Relaxed structures: Fd-3m ZnFe2O4(100) on C2/m Ga2O3(100)

1 cell of ZnFe2O4(100) on 2 of Ga2O3(100), with [01-1] along [001]; the film is strained by +2.3% and −2.4% in the plane and +0.1% along its normal. The learned potential PET-MAD placed the film on the substrate, for up to three pairs of terminations. DFT then relaxed up to 6 Å on each side of the interface, with the rest of the substrate held and the rest of the film rigid, and the same atoms of each slab alone.

The interface (22 Fe, 32 Ga, 92 O and 11 Zn atoms), relaxed in r2SCAN+rVV10:
157
Lattice="0 5.807 0 -6.0793 0 0 0 0 60.48" pbc="T T F"
O -4.562 1.219 6.91
O -1.522 1.219 6.91
O -4.56 4.522 6.929
O -1.52 4.522 6.929
Ga -3.042 5.777 7.187
Ga -0.002 5.777 7.187
Ga -4.56 2.866 7.788
Ga -1.52 2.866 7.788
O -3.04 2.854 8.85
O 0 2.854 8.85
O -3.04 5.8 9.078
O 0 5.8 9.078
Ga -4.559 5.769 10.092
Ga -1.52 5.769 10.092
Ga -3.042 2.958 10.799
Ga -0.002 2.958 10.799
O -4.561 4.153 10.934
O -1.522 4.153 10.934
O -4.561 1.573 11.003
O -1.521 1.573 11.003
O -3.04 2.749 12.822
O 0 2.749 12.822
O -3.04 0.141 12.91
O 0 0.141 12.91
Ga -4.559 1.353 12.99
Ga -1.52 1.353 12.99
Ga -3.04 4.341 13.798
Ga 0 4.341 13.798
O -4.559 4.299 14.837
O -1.52 4.299 14.837
O -4.559 1.485 14.92
O -1.52 1.485 14.92
Ga -3.04 1.442 15.959
Ga 0 1.442 15.959
Ga -4.559 4.431 16.767
Ga -1.52 4.431 16.767
O -3.04 5.643 16.847
O 0 5.643 16.847
O -3.04 3.035 16.935
O 0 3.035 16.935
O -4.559 4.206 18.763
O -1.52 4.206 18.763
O -4.559 1.599 18.852
O -1.52 1.599 18.852
Ga -3.04 2.811 18.931
Ga 0 2.811 18.931
Ga -4.559 5.799 19.739
Ga -1.52 5.799 19.739
O -3.04 5.756 20.778
O 0 5.756 20.778
O -3.04 2.943 20.862
O 0 2.943 20.862
Ga -4.559 2.9 21.901
Ga -1.52 2.9 21.901
Ga -3.04 0.081 22.708
Ga 0 0.081 22.708
O -4.559 1.293 22.788
O -1.52 1.293 22.788
O -4.559 4.492 22.876
O -1.52 4.492 22.876
O -6.056 5.666 24.69
O -3.054 5.664 24.696
O -6.062 3.08 24.772
O -3.053 3.071 24.769
Ga -4.557 4.286 24.883
Ga -1.523 4.265 24.864
Ga -6.014 1.464 25.614
Ga -3.049 1.462 25.631
O -1.483 1.409 26.567
O -4.539 1.444 26.714
O -1.541 4.396 26.77
O -4.579 4.394 26.854
Ga -0.05 4.265 27.826
Ga -3.037 4.461 27.881
Ga -1.504 1.444 28.425
O -3.005 0.292 28.677
Ga -4.376 1.692 28.674
O -0.011 2.614 28.657
O -2.855 2.825 28.711
O -0.301 5.756 28.939
O -4.573 1.358 30.549
O -4.476 4.246 30.458
Fe -5.52 5.627 30.646
Zn -4.65 2.854 31.675
O -0.236 5.662 32.427
O -2.948 2.808 32.743
O -0.286 2.776 32.711
O -2.902 5.701 32.656
Fe -1.68 1.302 32.775
Fe -1.649 4.307 32.763
Zn -4.629 5.698 33.583
O -1.594 1.455 34.713
Fe -0.054 2.785 34.712
O -1.578 4.132 34.711
O -4.646 1.446 34.79
Fe -3.134 2.809 34.755
O -4.642 4.137 34.787
Zn -1.602 5.696 35.88
O -6.034 2.79 36.745
O -3.252 2.791 36.745
Fe -4.643 1.339 36.836
Fe -4.643 4.242 36.836
O -6.034 5.694 36.927
O -3.252 5.694 36.927
Zn -1.603 2.79 37.843
O -4.642 1.225 38.851
O -4.644 4.356 38.851
Fe -3.123 5.694 38.933
Fe -0.084 5.694 38.933
O -1.602 1.225 39.014
O -1.604 4.356 39.014
Zn -4.643 2.791 40.023
O -2.995 5.694 40.938
O -0.212 5.694 40.938
Fe -1.603 1.339 41.029
Fe -1.603 4.242 41.029
O -2.995 2.79 41.12
O -0.212 2.791 41.12
Zn -4.643 5.694 42.036
O -1.604 1.452 43.044
O -1.602 4.128 43.044
Fe -3.123 2.791 43.126
Fe -0.084 2.79 43.126
O -4.644 1.452 43.207
O -4.642 4.128 43.207
Zn -1.603 5.694 44.216
O -6.034 2.79 45.131
O -3.252 2.791 45.131
Fe -4.643 1.339 45.222
Fe -4.643 4.242 45.222
O -6.034 5.694 45.313
O -3.252 5.694 45.313
Zn -1.603 2.79 46.229
O -4.642 1.225 47.238
O -4.644 4.356 47.237
Fe -3.123 5.694 47.319
Fe -0.084 5.694 47.319
O -1.602 1.225 47.4
O -1.604 4.356 47.4
Zn -4.65 2.791 48.372
O -2.965 5.69 49.288
O -0.242 5.697 49.291
Fe -1.622 1.349 49.374
O -2.977 2.816 49.422
O -0.237 2.775 49.436
Fe -1.585 4.243 49.385
Zn -4.64 5.643 50.331
O -1.638 1.54 51.348
Fe -3.171 2.851 51.347
Fe -0.054 2.741 51.377
O -1.59 4.073 51.394
O -4.699 4.035 51.518
O -4.579 1.467 51.554
Zn -1.607 5.729 52.642
Fe -4.657 0.207 53.222
O -0.188 0.609 53.631
O -3.127 5.395 53.641

The strained slab of Fd-3m ZnFe2O4(100) alone (22 Fe, 44 O and 11 Zn atoms), relaxed in r2SCAN+rVV10:
77
Lattice="0 5.807 0 -6.0793 0 0 0 0 38.4" pbc="T T F"
O -5.143 4.085 7.466
O -4.21 1.262 7.677
Fe -5.297 5.747 7.888
Zn -4.607 2.79 8.682
O -0.193 5.704 9.599
O -2.878 5.649 9.793
Fe -1.693 1.303 9.915
O -2.952 2.817 9.867
O -0.268 2.752 9.867
Fe -1.562 4.299 9.903
Zn -4.589 5.699 10.773
O -1.605 1.451 11.855
Fe -3.123 2.827 11.889
Fe -0.044 2.768 11.855
O -4.634 4.135 11.95
O -1.558 4.124 11.857
O -4.627 1.449 11.953
Zn -1.587 5.693 13.027
O -6.019 2.794 13.896
O -3.236 2.794 13.896
Fe -4.628 1.342 13.987
Fe -4.628 4.246 13.987
O -6.019 5.697 14.078
O -3.236 5.697 14.078
Zn -1.588 2.794 14.993
O -4.627 1.228 16.002
O -4.628 4.359 16.002
Fe -3.108 5.697 16.084
Fe -0.068 5.697 16.083
O -1.587 1.228 16.164
O -1.589 4.359 16.164
Zn -4.627 2.794 17.173
O -2.979 5.697 18.089
O -0.197 5.698 18.089
Fe -1.588 1.342 18.18
Fe -1.588 4.246 18.18
O -2.979 2.794 18.271
O -0.196 2.794 18.271
Zn -4.627 5.697 19.186
O -1.589 1.456 20.195
O -1.587 4.132 20.195
Fe -3.108 2.794 20.277
Fe -0.068 2.794 20.277
O -4.628 1.456 20.357
O -4.627 4.132 20.358
Zn -1.588 5.697 21.366
O -6.019 2.794 22.282
O -3.236 2.794 22.282
Fe -4.628 1.342 22.373
Fe -4.628 4.246 22.373
O -6.019 5.697 22.464
O -3.236 5.697 22.464
Zn -1.588 2.794 23.38
O -4.627 1.228 24.388
O -4.628 4.359 24.388
Fe -3.108 5.697 24.47
Fe -0.068 5.697 24.47
O -1.587 1.228 24.551
O -1.589 4.359 24.551
Zn -4.635 2.794 25.523
O -2.95 5.694 26.438
O -0.226 5.7 26.442
Fe -1.607 1.352 26.524
Fe -1.57 4.246 26.536
O -2.961 2.819 26.573
O -0.222 2.779 26.587
Zn -4.624 5.646 27.481
O -1.623 1.543 28.499
Fe -0.039 2.745 28.527
Fe -3.156 2.854 28.498
O -1.574 4.077 28.545
O -4.563 1.471 28.705
O -4.684 4.038 28.669
Zn -1.591 5.732 29.793
Fe -4.641 0.21 30.373
O -0.173 0.613 30.782
O -3.112 5.398 30.792

The interface (22 Fe, 32 Ga, 92 O and 11 Zn atoms), relaxed in r2SCAN+rVV10:
157
Lattice="0 5.807 0 -6.0793 0 0 0 0 60.48" pbc="T T F"
O -4.562 1.219 6.684
O -1.522 1.219 6.684
O -4.56 4.522 6.703
O -1.52 4.522 6.703
Ga -3.042 5.777 6.961
Ga -0.002 5.777 6.961
Ga -4.56 2.866 7.562
Ga -1.52 2.866 7.562
O -3.04 2.854 8.624
O 0 2.854 8.624
O -3.04 5.8 8.852
O 0 5.8 8.852
Ga -4.559 5.769 9.867
Ga -1.52 5.769 9.867
Ga -3.042 2.958 10.573
Ga -0.002 2.958 10.573
O -4.561 4.153 10.708
O -1.522 4.153 10.708
O -4.561 1.573 10.777
O -1.521 1.573 10.777
O -3.04 2.749 12.596
O 0 2.749 12.596
O -3.04 0.141 12.684
O 0 0.141 12.684
Ga -4.559 1.353 12.764
Ga -1.52 1.353 12.764
Ga -3.04 4.341 13.572
Ga 0 4.341 13.572
O -4.559 4.299 14.611
O -1.52 4.299 14.611
O -4.559 1.485 14.694
O -1.52 1.485 14.694
Ga -3.04 1.442 15.733
Ga 0 1.442 15.733
Ga -4.559 4.431 16.541
Ga -1.52 4.431 16.541
O -3.04 5.643 16.621
O 0 5.643 16.621
O -3.04 3.035 16.709
O 0 3.035 16.709
O -4.559 4.206 18.538
O -1.52 4.206 18.538
O -4.559 1.599 18.626
O -1.52 1.599 18.626
Ga -3.04 2.811 18.706
Ga 0 2.811 18.706
Ga -4.559 5.799 19.513
Ga -1.52 5.799 19.513
O -3.04 2.943 20.636
O 0 2.943 20.636
O -3.04 5.756 20.552
O 0 5.756 20.552
Ga -4.559 2.9 21.675
Ga -1.52 2.9 21.675
Ga -3.04 0.081 22.482
Ga 0 0.081 22.482
O -4.559 1.293 22.562
O -1.52 1.293 22.562
O -4.559 4.492 22.65
O -1.52 4.492 22.65
O -3.027 5.671 24.48
O -0.005 5.667 24.479
O -3.025 3.079 24.576
O -0.004 3.072 24.569
Ga -4.557 4.271 24.656
Ga -1.513 4.285 24.668
Ga -2.999 1.462 25.435
Ga -0.021 1.459 25.433
O -4.548 1.42 26.404
O -1.51 1.427 26.51
O -4.557 4.402 26.59
O -1.51 4.406 26.626
Ga -3.049 4.302 27.628
Ga -6.058 4.446 27.673
Ga -4.604 1.547 28.272
O -3.072 2.66 28.448
O -6.002 0.267 28.531
Ga -1.449 1.54 28.501
O -6.051 2.821 28.562
O -3.03 0.074 28.662
O -1.713 1.308 30.407
Fe -2.941 5.779 30.544
O -4.101 4.46 30.581
Zn -1.48 2.474 31.83
O -2.985 0.048 32.41
Fe -4.564 4.316 32.37
O -5.768 5.786 32.626
O -5.867 2.827 32.653
O -3.142 2.85 32.741
Fe -4.501 1.321 32.819
Zn -1.372 0.01 33.609
O -4.48 4.227 34.623
O -4.472 1.557 34.719
Fe -5.967 2.955 34.726
Fe -2.954 2.973 34.706
O -1.422 1.598 34.778
O -1.427 4.266 34.789
Zn -4.479 5.76 35.831
O -2.829 2.925 36.722
O -0.046 2.924 36.722
Fe -1.437 1.473 36.813
Fe -1.437 4.376 36.813
O -2.829 0.021 36.905
O -0.046 0.021 36.904
Zn -4.477 2.925 37.82
O -1.438 1.359 38.829
O -1.436 4.49 38.829
Fe -5.997 0.021 38.91
Fe -2.957 0.021 38.91
O -4.478 1.359 38.991
O -4.476 4.49 38.991
Zn -1.437 2.925 40
O -5.868 0.021 40.915
O -3.086 0.021 40.916
Fe -4.477 1.473 41.006
Fe -4.477 4.376 41.006
O -5.868 2.925 41.098
O -3.086 2.924 41.098
Zn -1.437 0.021 42.013
O -4.476 1.587 43.022
O -4.478 4.263 43.022
Fe -5.997 2.925 43.103
Fe -2.957 2.925 43.103
O -1.436 1.587 43.184
O -1.438 4.263 43.184
Zn -4.477 0.021 44.193
O -2.829 2.925 45.109
O -0.046 2.924 45.109
Fe -1.437 1.473 45.199
Fe -1.437 4.376 45.2
O -2.829 0.021 45.291
O -0.046 0.021 45.291
Zn -4.477 2.925 46.206
O -1.438 1.359 47.215
O -1.436 4.49 47.215
Fe -5.997 0.021 47.296
Fe -2.957 0.021 47.296
O -4.478 1.359 47.377
O -4.476 4.49 47.377
Zn -1.518 2.925 48.376
O -5.834 0.036 49.256
O -3.122 0.024 49.266
O -5.852 2.889 49.335
Fe -4.477 4.359 49.345
Fe -4.458 1.473 49.351
O -3.144 2.915 49.518
Zn -1.45 0.147 50.311
Fe -0.043 2.895 51.211
O -4.614 4.201 51.294
O -4.576 1.6 51.434
O -1.363 4.309 51.392
O -1.48 1.703 51.484
Fe -3.014 2.924 51.606
Zn -5.033 5.775 52.382
Fe -1.507 4.592 53.307
O -2.931 3.578 53.39
O -0.085 5.429 53.815

The strained slab of Fd-3m ZnFe2O4(100) alone (22 Fe, 44 O and 11 Zn atoms), relaxed in r2SCAN+rVV10:
77
Lattice="0 5.807 0 -6.0793 0 0 0 0 38.4" pbc="T T F"
O -1.812 1.411 7.432
O -3.982 4.519 7.642
Fe -2.656 5.732 7.792
Zn -1.446 2.429 8.925
Fe -4.527 4.314 9.414
O -2.993 0.05 9.692
O -5.763 5.792 9.688
O -5.851 2.836 9.759
O -3.132 2.851 9.848
Fe -4.473 1.313 9.976
Zn -1.31 0.038 10.787
Fe -5.95 2.984 11.842
Fe -2.945 3.004 11.822
O -4.471 4.241 11.751
O -4.476 1.575 11.854
O -1.407 1.631 11.91
O -1.409 4.279 11.918
Zn -4.462 5.772 12.96
O -2.814 2.948 13.847
O -0.032 2.947 13.847
Fe -1.423 1.496 13.938
Fe -1.423 4.399 13.938
O -2.814 0.044 14.029
O -0.032 0.044 14.029
Zn -4.462 2.948 14.944
Fe -5.983 0.044 16.034
Fe -2.943 0.044 16.034
O -1.424 1.383 15.953
O -1.422 4.513 15.953
O -4.463 1.382 16.115
O -4.462 4.513 16.115
Zn -1.423 2.948 17.124
O -5.854 0.044 18.04
O -3.071 0.044 18.04
Fe -4.463 1.496 18.131
Fe -4.463 4.399 18.131
O -5.854 2.948 18.222
O -3.071 2.948 18.222
Zn -1.423 0.044 19.137
O -4.462 1.61 20.146
O -4.463 4.286 20.146
Fe -5.982 2.948 20.227
Fe -2.943 2.948 20.227
O -1.422 1.61 20.308
O -1.424 4.286 20.308
Zn -4.463 0.044 21.317
O -2.814 2.948 22.233
O -0.032 2.947 22.233
Fe -1.423 1.496 22.324
Fe -1.423 4.399 22.324
O -2.814 0.044 22.415
O -0.032 0.044 22.415
Zn -4.462 2.948 23.331
O -1.424 1.383 24.339
O -1.422 4.513 24.339
Fe -5.983 0.044 24.421
Fe -2.943 0.044 24.421
O -4.463 1.382 24.501
O -4.462 4.513 24.502
Zn -1.504 2.949 25.5
O -3.108 0.047 26.39
O -5.82 0.059 26.381
Fe -4.444 1.496 26.475
O -5.837 2.912 26.459
Fe -4.462 4.382 26.47
O -3.13 2.938 26.642
Zn -1.435 0.171 27.436
Fe -0.029 2.918 28.336
O -4.6 4.224 28.419
O -1.348 4.332 28.516
O -4.562 1.623 28.558
O -1.465 1.726 28.609
Fe -3 2.947 28.73
Zn -5.019 5.798 29.507
Fe -1.493 4.615 30.431
O -2.916 3.601 30.515
O -0.071 5.452 30.939
